Relaxed crystal structures

CuGaOS (P21/c), relaxed in HSE06:
{"group": "P2_1/c", "cell": {"a": 8.616, "b": 5.435, "c": 5.874, "beta": 86.38}, "sites": [["Cu", "4e", 0.0053, 0.2442, 0.4964], ["Ga", "4e", 0.3929, 0.0912, 0.6715], ["O", "4e", 0.4674, 0.1796, 0.3713], ["S", "4e", 0.1462, 0.4996, 0.2404]]}

CuAuAl2O4 (R-3m), relaxed in HSE06:
{"group": "R-3m", "cell": {"a": 2.884, "c": 35.16}, "sites": [["Cu", "3a", 0, 0, 0], ["Au", "3b", 0, 0, 0.5], ["Al", "6c", 0, 0, 0.2533], ["O", "6c", 0, 0, 0.0529], ["O", "6c", 0, 0, 0.4403]]}

LiCu3Ge2O6 (C2/m), relaxed in HSE06:
{"group": "C2/m", "cell": {"a": 5.041, "b": 8.727, "c": 5.953, "beta": 106.65}, "sites": [["Li", "2a", 0, 0, 0], ["Ge", "4g", 0, 0.3334, 0], ["Cu", "2d", 0.5, 0, 0.5], ["Cu", "4h", 0, 0.1752, 0.5], ["O", "4i", 0.4237, 0, 0.1761], ["O", "8j", 0.8778, 0.1812, 0.1753]]}

LiCu3Si2O6 (C2/m), relaxed in HSE06:
{"group": "C2/m", "cell": {"a": 4.798, "b": 8.302, "c": 5.845, "beta": 105.97}, "sites": [["Li", "2a", 0, 0, 0], ["Si", "4g", 0, 0.3334, 0], ["Cu", "2d", 0.5, 0, 0.5], ["Cu", "4h", 0, 0.1722, 0.5], ["O", "4i", 0.43, 0, 0.1702], ["O", "8j", 0.8707, 0.1855, 0.1692]]}

YCuOS (P4/nmm), relaxed in HSE06:
{"group": "P4/nmm", "origin": 2, "cell": {"a": 3.812, "c": 8.39}, "sites": [["Y", "2c", 0.25, 0.25, 0.1341], ["Cu", "2b", 0.75, 0.25, 0.5], ["O", "2a", 0.75, 0.25, 0], ["S", "2c", 0.25, 0.25, 0.6761]]}

CuAlO2 (Pna21), relaxed in HSE06:
{"group": "Pna2_1", "cell": {"a": 5.296, "b": 6.445, "c": 5.208}, "sites": [["Cu", "4a", 0.4392, 0.1405, 0.51], ["Al", "4a", 0.078, 0.124, -0.0035], ["O", "4a", 0.3986, 0.1544, 0.9121], ["O", "4a", 0.0479, 0.0896, 0.3305]]}

CuAlO2 (P41212), relaxed in HSE06:
{"group": "P4_12_12", "cell": {"a": 5.444, "c": 6.404}, "sites": [["Cu", "4a", 0.7419, 0.7419, 0], ["Al", "4a", 0.1803, 0.1803, 0], ["O", "8b", 0.3612, 0.273, 0.7865]]}
